Relaxed crystal structures

Hf4FeP (P4/mcc), relaxed in r2SCAN:
{"group": "P4/mcc", "cell": {"a": 6.4, "c": 5.287}, "sites": [["Hf", "8m", 0.1601, 0.3359, 0], ["Fe", "2a", 0, 0, 0.25], ["P", "2c", 0.5, 0.5, 0.25]]}

Fe4NiP (P-3m1), relaxed in r2SCAN:
{"group": "P-3m1", "cell": {"a": 3.983, "c": 4.893}, "sites": [["P", "1a", 0, 0, 0], ["Ni", "1b", 0, 0, 0.5], ["Fe", "2d", "1/3", "2/3", 0.165], ["Fe", "2d", "1/3", "2/3", 0.6688]]}

Fe4PtP (P-3m1), relaxed in r2SCAN:
{"group": "P-3m1", "cell": {"a": 4.119, "c": 5.047}, "sites": [["P", "1a", 0, 0, 0], ["Pt", "1b", 0, 0, 0.5], ["Fe", "2d", "1/3", "2/3", 0.1602], ["Fe", "2d", "1/3", "2/3", 0.6805]]}

Fe4BeP (P-3m1), relaxed in r2SCAN:
{"group": "P-3m1", "cell": {"a": 3.904, "c": 4.95}, "sites": [["P", "1a", 0, 0, 0], ["Be", "1b", 0, 0, 0.5], ["Fe", "2d", "1/3", "2/3", 0.1684], ["Fe", "2d", "1/3", "2/3", 0.6598]]}

Fe4BeP (P-3m1), relaxed in r2SCAN:
{"group": "P-3m1", "cell": {"a": 3.837, "c": 4.926}, "sites": [["P", "1a", 0, 0, 0], ["Be", "1b", 0, 0, 0.5], ["Fe", "2d", "1/3", "2/3", 0.1692], ["Fe", "2d", "1/3", "2/3", 0.6615]]}

Fe4CuP (P-3m1), relaxed in r2SCAN:
{"group": "P-3m1", "cell": {"a": 4.007, "c": 4.935}, "sites": [["P", "1a", 0, 0, 0], ["Cu", "1b", 0, 0, 0.5], ["Fe", "2d", "1/3", "2/3", 0.1666], ["Fe", "2d", "1/3", "2/3", 0.6702]]}

Fe4BP (P4/mcc), relaxed in r2SCAN:
{"group": "P4/mcc", "cell": {"a": 5.254, "c": 4.513}, "sites": [["Fe", "8m", 0.1519, 0.3205, 0], ["B", "2a", 0, 0, 0.25], ["P", "2c", 0.5, 0.5, 0.25]]}

Fe4NiP (Cmmm), relaxed in r2SCAN:
{"group": "Cmmm", "cell": {"a": 7.774, "b": 4.199, "c": 4.153}, "sites": [["P", "2a", 0, 0, 0], ["Ni", "2c", 0.5, 0, 0.5], ["Fe", "4h", 0.1614, 0, 0.5], ["Fe", "4g", 0.3318, 0, 0]]}

Fe4RhP (P-3m1), relaxed in r2SCAN:
{"group": "P-3m1", "cell": {"a": 4.086, "c": 4.932}, "sites": [["P", "1a", 0, 0, 0], ["Rh", "1b", 0, 0, 0.5], ["Fe", "2d", "1/3", "2/3", 0.1573], ["Fe", "2d", "1/3", "2/3", 0.6731]]}

Fe4IrP (P-3m1), relaxed in r2SCAN:
{"group": "P-3m1", "cell": {"a": 4.106, "c": 4.946}, "sites": [["P", "1a", 0, 0, 0], ["Ir", "1b", 0, 0, 0.5], ["Fe", "2d", "1/3", "2/3", 0.1582], ["Fe", "2d", "1/3", "2/3", 0.6738]]}

Fe4PdP (P-3m1), relaxed in r2SCAN:
{"group": "P-3m1", "cell": {"a": 4.11, "c": 5.021}, "sites": [["P", "1a", 0, 0, 0], ["Pd", "1b", 0, 0, 0.5], ["Fe", "2d", "1/3", "2/3", 0.1614], ["Fe", "2d", "1/3", "2/3", 0.6805]]}

Fe4NiP (Cmcm), relaxed in r2SCAN:
{"group": "Cmcm", "cell": {"a": 2.958, "b": 8.604, "c": 11.022}, "sites": [["P", "4c", 0, 0.0371, 0.25], ["Ni", "4c", 0, 0.7348, 0.25], ["Fe", "8f", 0, 0.4301, 0.1181], ["Fe", "8f", 0, 0.1499, 0.0503]]}

Fe4NiP (P3m1), relaxed in r2SCAN:
{"group": "P3m1", "cell": {"a": 3.977, "c": 4.922}, "sites": [["P", "1a", 0, 0, 0], ["Ni", "1b", "1/3", "2/3", 0.1811], ["Fe", "1c", "2/3", "1/3", 0.3646], ["Fe", "1a", 0, 0, 0.5084], ["Fe", "1b", "1/3", "2/3", 0.6868], ["Fe", "1c", "2/3", "1/3", 0.8679]]}

Fe4NiP (C2/m), relaxed in r2SCAN:
{"group": "C2/m", "cell": {"a": 8.438, "b": 3.957, "c": 4.864, "beta": 124.1}, "sites": [["P", "2a", 0, 0, 0], ["Ni", "2c", 0, 0, 0.5], ["Fe", "4i", 0.3272, 0, 0.162], ["Fe", "4i", 0.3392, 0, 0.6715]]}
